Relaxed surfaces of Bi3ZrRhIr3O14 (R-3m)

Miller indices refer to the conventional cell with roughly a = 7.2 Å, c = 17.8 Å. A slab's termination, or an adsorbate's site, needn't be the most stable one. Unless it was free, the lattice is the bulk crystal's, which may come from another functional.

A (10-11) slab (6 Bi, 6 Ir, 28 O, 2 Rh and 2 Zr atoms, net moment 1.9 μB), relaxed in r2SCAN with the first 19 atoms held:
44
Lattice="7.2074 0 0 -3.6037 6.2896 0 0 0 25.417" pbc="T T F"
O 0 0.417 10.764
O -1.527 2.98 10.897
O 1.527 2.98 10.897
Ir 1.802 1.08 11.395
Ir 5.406 1.08 11.395
Rh 0 4.225 11.395
Bi 3.604 4.225 11.395
O -1.527 5.47 11.893
O 1.527 5.47 11.893
O 3.604 1.743 12.027
O 1.607 1.338 13.39
O 5.6 1.338 13.39
O 0 3.855 13.393
O 3.604 4.037 13.666
Ir 0 2.112 14.34
Zr 3.604 2.112 14.34
Bi -1.802 5.257 14.34
Bi 1.802 5.257 14.34
O 3.604 0.187 15.015
O 3.604 1.672 7.497
O -1.773 5.498 7.637
O 1.773 5.498 7.637
O 0 1.903 7.778
Bi -1.744 3.265 8.388
Bi 1.744 3.265 8.388
Zr 0 0.041 8.493
Ir 3.604 0.087 8.46
O 3.604 4.296 9.218
O 0 4.55 9.389
O 2.04 0.812 9.45
O 5.167 0.812 9.45
O 0 0.359 15.236
O -1.629 2.924 15.222
O 1.629 2.924 15.222
O 3.604 2.393 16.577
O -2.006 5.074 16.715
O 2.006 5.074 16.715
Rh 0 0.055 17.161
Ir -1.727 3.1 17.151
Ir 1.727 3.1 17.151
Bi 3.604 0.073 17.358
O 1.484 1.248 17.664
O 5.723 1.248 17.664
O 0 3.749 17.745

A (02-21) slab (12 Bi, 12 Ir, 56 O, 4 Rh and 4 Zr atoms, net moment 0.4 μB), relaxed in r2SCAN with the first 34 atoms held:
88
Lattice="7.2074 0 0 -3.6037 12.052 0 0 0 27.2961" pbc="T T F"
O 1.527 0.843 11.617
O 5.681 0.843 11.617
O 0 6.76 11.759
Ir 1.802 2.744 12.111
Ir 5.406 2.744 12.111
O 3.604 6.786 12.086
Zr 0 8.77 12.111
Ir 3.604 8.77 12.111
O 3.604 10.753 12.136
O 0 10.779 12.463
O 2.077 4.645 12.605
O 5.131 4.645 12.605
O 0 3.013 12.986
O -1.997 8.981 13.318
O 1.997 8.981 13.318
Bi 0 5.487 13.648
Rh 3.604 5.487 13.648
Bi -1.802 11.513 13.648
Bi 1.802 11.513 13.648
O 1.997 1.993 13.978
O 5.211 1.993 13.978
O 0 7.961 14.31
O 2.077 6.33 14.691
O 5.131 6.33 14.691
O 0 0.196 14.833
O 3.604 0.222 15.16
Zr 0 2.205 15.185
Ir 3.604 2.205 15.185
O 3.604 4.188 15.21
Ir -1.802 8.231 15.185
Ir 1.802 8.231 15.185
O 0 4.214 15.537
O -1.527 10.132 15.679
O 1.527 10.132 15.679
Bi 1.498 1.016 7.589
Bi 3.587 7.014 7.552
O 1.655 3.093 7.824
O 5.468 3.271 7.947
O 3.605 9.211 8.269
O 3.408 1.184 8.517
O 1.816 7.425 8.644
O -1.84 7.423 8.658
O 3.55 5.275 8.943
Zr 3.838 3.175 8.983
O 0.047 1.377 9.077
Ir -0.023 3.366 9.11
O -0.027 5.307 9.222
Ir -1.877 9.363 9.191
Ir 1.871 9.371 9.218
O 2.061 11.242 9.535
O -2.058 11.293 9.462
O 0.001 9.593 10.018
O 1.554 3.48 10.284
O 5.613 3.508 10.309
Bi 1.782 5.937 10.399
Bi 0.05 12.048 10.405
Bi -1.786 6.019 10.456
Rh 0.003 0.026 10.578
O 1.982 8.529 10.95
O -1.975 8.567 10.951
O 3.616 2.489 11.21
O 3.618 8.502 16.101
O 1.999 2.434 16.351
O 5.212 2.412 16.355
Rh 0.004 10.953 16.691
Bi 5.304 4.998 16.753
Bi 1.875 5.098 16.782
Bi 3.653 10.998 16.898
O -1.56 7.417 16.978
O 1.508 7.428 16.989
O -0.002 1.444 17.318
O -1.515 11.835 17.709
O 1.518 11.771 17.805
O 3.589 5.798 17.936
Ir 1.891 1.642 18.123
Ir 5.308 1.645 18.15
O -0.021 5.626 18.184
Ir -0.027 7.588 18.236
O 0.049 9.573 18.161
Zr 3.845 7.792 18.305
O 1.654 3.519 18.663
O 5.516 3.526 18.658
O 3.384 9.818 18.765
O 3.601 1.649 18.953
Rh -0.012 3.984 19.325
O -1.744 7.708 19.365
O 1.653 7.892 19.469
Bi 1.477 9.976 19.678

A (11-20) slab (9 Bi, 9 Ir, 42 O, 3 Rh and 3 Zr atoms, net moment 1.9 μB), relaxed in r2SCAN with the first 22 atoms held:
66
Lattice="7.2488 0 0 0.0827 10.2218 0 0 0 24.2842" pbc="T T F"
Rh 0 0 11.104
Ir 3.624 0 11.104
O 5.41 0.864 11.104
O 1.706 3.462 11.104
O 5.62 3.94 11.104
Zr 0.041 5.111 11.104
Bi 3.666 5.111 11.104
O 1.712 6.282 11.104
O 5.625 6.759 11.104
O 1.922 9.358 11.104
O 0.321 1.302 12.631
O 7.011 8.92 12.631
O 3.304 1.183 12.711
O 4.028 9.039 12.711
Ir 1.833 2.555 12.906
Bi 5.457 2.555 12.906
Bi 1.874 7.666 12.906
Ir 5.499 7.666 12.906
O 0.362 3.928 13.1
O 6.97 6.294 13.1
O 3.345 3.809 13.181
O 3.987 6.412 13.181
O 5.233 1.229 7.393
O 2.099 8.993 7.393
Bi 0 0 7.51
O 2.018 1.48 7.481
O 5.503 4.326 7.519
O 1.829 5.896 7.519
O 5.313 8.742 7.481
Ir 0.041 5.111 7.641
Rh 3.666 5.111 7.634
Zr 3.624 0 7.801
O 3.357 3.775 9.04
O 3.974 6.447 9.04
Bi 5.451 2.548 9.1
O 0.35 3.869 9.098
O 6.981 6.353 9.098
Bi 1.88 7.674 9.1
Ir 1.841 2.519 9.227
Ir 5.491 7.702 9.227
O 0.327 1.232 9.48
O 3.328 1.212 9.541
O 4.003 9.01 9.541
O 7.005 8.99 9.48
O 2.01 1.595 14.668
Ir 0.041 5.111 14.721
Rh 3.666 5.111 14.682
O 5.322 8.627 14.668
O 5.493 4.189 14.76
O 1.839 6.032 14.76
O 5.297 1.307 14.926
O 2.035 8.915 14.926
Bi 0 0 14.971
Zr 3.624 0 15.119
O 3.307 3.822 16.158
O 0.504 3.934 16.218
O 6.828 6.288 16.218
O 4.025 6.4 16.158
Ir 1.768 2.577 16.303
Ir 5.564 7.645 16.303
O 0.343 1.347 16.642
Bi 5.168 2.747 16.576
Bi 2.164 7.475 16.576
O 6.989 8.875 16.642
O 3.382 1.318 16.687
O 3.949 8.904 16.687

A (21-31) slab (15 Bi, 15 Ir, 70 O, 5 Rh and 5 Zr atoms, net moment 4.9 μB), relaxed in r2SCAN with the first 42 atoms held:
110
Lattice="7.2488 0 0 -3.5003 15.7505 0 0 0 26.456" pbc="T T F"
O -1.756 10.792 11.188
Ir 1.833 2.075 11.385
Bi 5.457 2.075 11.385
Rh 0.083 9.951 11.385
Ir 3.707 9.951 11.385
O 1.922 9.11 11.583
O 3.304 0.784 11.889
O 0.321 0.918 11.94
O 5.625 6.58 12.177
O 1.712 6.115 12.287
O 0.445 14.231 12.43
O 3.428 14.134 12.535
Zr 0.041 4.975 12.555
Bi 3.666 4.975 12.555
O 0.404 11.567 12.574
Bi -1.709 12.851 12.555
Ir 1.916 12.851 12.555
O 3.387 11.47 12.679
O 5.62 3.835 12.823
O 1.706 3.37 12.932
O -0.238 9.033 13.169
O 4.028 9.166 13.22
O 5.41 0.841 13.526
Rh 0 0 13.724
Ir 3.624 0 13.724
Ir -1.75 7.875 13.724
Bi 1.874 7.875 13.724
O -1.661 14.91 13.922
O -0.279 6.584 14.228
O 3.987 6.718 14.279
O 2.042 12.38 14.516
O -1.871 11.915 14.625
O 0.362 4.28 14.769
O 0.321 1.616 14.913
Ir 1.833 2.9 14.893
Bi 5.457 2.9 14.893
O 3.345 4.183 14.874
Bi 0.083 10.775 14.893
Zr 3.707 10.775 14.893
O 3.304 1.52 15.018
O 2.037 9.635 15.161
O -1.877 9.17 15.271
O -1.933 10.291 7.511
O 2.014 10.61 7.54
Bi 5.153 1.377 7.806
Bi 0.321 9.283 7.811
O 3.297 2.598 7.923
O 0.514 2.709 7.866
O 3.371 0.016 8.029
O 0.334 0.06 8.024
Ir 1.782 1.315 8.054
O 2.089 7.939 8.07
Zr 3.854 9.067 8.195
O 5.177 7.555 8.251
O 0.437 13.203 8.543
O 3.446 13.108 8.582
O 1.828 4.934 8.913
Bi -1.739 11.931 8.922
Ir 0.102 4.094 9.114
Rh 3.614 4.129 9.139
Ir 1.948 11.977 9.055
O 5.489 3.229 9.199
O 3.437 10.715 9.58
O 0.414 10.767 9.554
O 5.288 0.418 9.748
O 1.962 0.771 9.884
Zr 0.179 14.722 9.872
Bi 1.811 6.986 10.03
Bi 3.747 14.865 9.987
O -0.259 8.355 10.127
Ir 5.48 7.049 10.206
O 3.999 8.39 10.2
O -0.314 5.646 10.345
O 3.966 5.775 10.269
O -1.544 13.825 10.448
O 1.776 13.27 10.595
O 3.346 3.244 10.861
O 0.32 3.358 10.908
O 0.438 14.919 15.5
O 3.451 14.874 15.509
O 1.815 6.67 15.86
Ir 0.044 5.774 16.085
Rh 3.65 5.802 16.056
Ir 1.934 13.736 16.065
Bi -1.595 13.752 16.211
O 5.478 4.922 16.344
O 3.433 12.432 16.518
O 0.418 12.583 16.591
O 1.921 2.331 16.768
O 5.443 2.185 17.023
O 3.921 9.959 17.012
Ir -1.748 8.592 17.098
O -0.166 9.836 17.096
Zr 3.702 0.823 17.176
O 3.985 7.39 17.208
Bi 0.023 0.791 17.272
O -0.354 7.306 17.276
Bi 1.871 8.563 17.347
O 1.755 15.226 17.55
O -1.405 15.456 17.591
O 3.272 4.772 17.752
O 0.492 4.907 17.818
Ir 1.757 3.57 18.204
Ir 3.725 11.499 18.178
O -1.746 12.265 18.21
Rh 0.102 11.503 18.293
Bi 5.139 3.829 18.404
O 1.944 10.754 18.508
O 3.461 2.325 18.671
O 0.384 2.455 18.876
